Relaxed crystal structures

KCrSnO4 (Pm), relaxed in r2SCAN:
{"group": "Pm", "cell": {"a": 5.261, "b": 3.111, "c": 6.527, "beta": 104.93}, "sites": [["K", "1a", 0, 0, 0], ["Cr", "1a", 0.1492, 0, 0.5096], ["Sn", "1b", 0.6428, 0.5, 0.4912], ["O", "1a", 0.5319, 0, 0.6636], ["O", "1a", 0.772, 0, 0.3322], ["O", "1b", 0.0349, 0.5, 0.6642], ["O", "1b", 0.2478, 0.5, 0.3426]]}

K3CrO4 (I-42m), relaxed in r2SCAN:
{"group": "I-42m", "cell": {"a": 6.462, "c": 6.966}, "sites": [["Cr", "2a", 0, 0, 0], ["K", "2b", 0, 0, 0.5], ["K", "4d", 0, 0.5, 0.25], ["O", "8i", 0.1561, 0.1561, 0.1338]]}

K2CrCl4 (Cmce), relaxed in r2SCAN:
{"group": "Cmce", "cell": {"a": 15.275, "b": 7.085, "c": 7.085}, "sites": [["Cr", "4a", 0, 0, 0], ["K", "8d", 0.362, 0, 0], ["Cl", "8d", 0.1593, 0, 0], ["Cl", "8f", 0, 0.2389, 0.2389]]}

K3CrSe4 (Fmm2), relaxed in r2SCAN:
{"group": "Fmm2", "cell": {"a": 10.145, "b": 12.208, "c": 8.018}, "sites": [["K", "4a", 0, 0, 0], ["K", "8b", 0.25, 0.25, 0.0734], ["Cr", "4a", 0, 0, 0.4962], ["Se", "8c", 0, 0.1568, 0.3391], ["Se", "8d", 0.1792, 0, 0.6627]]}

K2CrI4 (I4/mmm), relaxed in r2SCAN:
{"group": "I4/mmm", "cell": {"a": 8.21, "c": 9.066}, "sites": [["K", "4d", 0, 0.5, 0.25], ["Cr", "2a", 0, 0, 0], ["I", "8h", 0.2353, 0.2353, 0]]}

CsKCrI4 (P42/mmc), relaxed in r2SCAN:
{"group": "P4_2/mmc", "cell": {"a": 8.432, "c": 9.537}, "sites": [["Cr", "2c", 0, 0.5, 0], ["K", "2e", 0, 0, 0.25], ["Cs", "2f", 0.5, 0.5, 0.25], ["I", "8q", 0.2247, 0.265, 0]]}

CsKCrI5 (P42mc), relaxed in r2SCAN:
{"group": "P4_2mc", "cell": {"a": 8.445, "c": 10.373}, "sites": [["Cr", "2c", 0, 0.5, 0.036], ["K", "2a", 0, 0, 0.2591], ["Cs", "2b", 0.5, 0.5, 0.2527], ["I", "8f", 0.2221, 0.2716, 0.001], ["I", "2c", 0, 0.5, 0.2855]]}

CsKCrI4 (P-4n2), relaxed in r2SCAN:
{"group": "P-4n2", "cell": {"a": 7.486, "c": 12.349}, "sites": [["K", "2a", 0, 0, 0], ["Cs", "2b", 0, 0, 0.5], ["Cr", "2c", 0, 0.5, 0.25], ["I", "4f", 0.2573, 0.2427, 0.25], ["I", "4h", 0, 0.5, 0.4712]]}

CsKCrI4 (I-4m2), relaxed in r2SCAN:
{"group": "I-4m2", "cell": {"a": 8.445, "c": 9.614}, "sites": [["Cr", "2a", 0, 0, 0], ["K", "2c", 0, 0.5, 0.25], ["Cs", "2d", 0, 0.5, 0.75], ["I", "8g", 0.2293, 0.2293, 0]]}
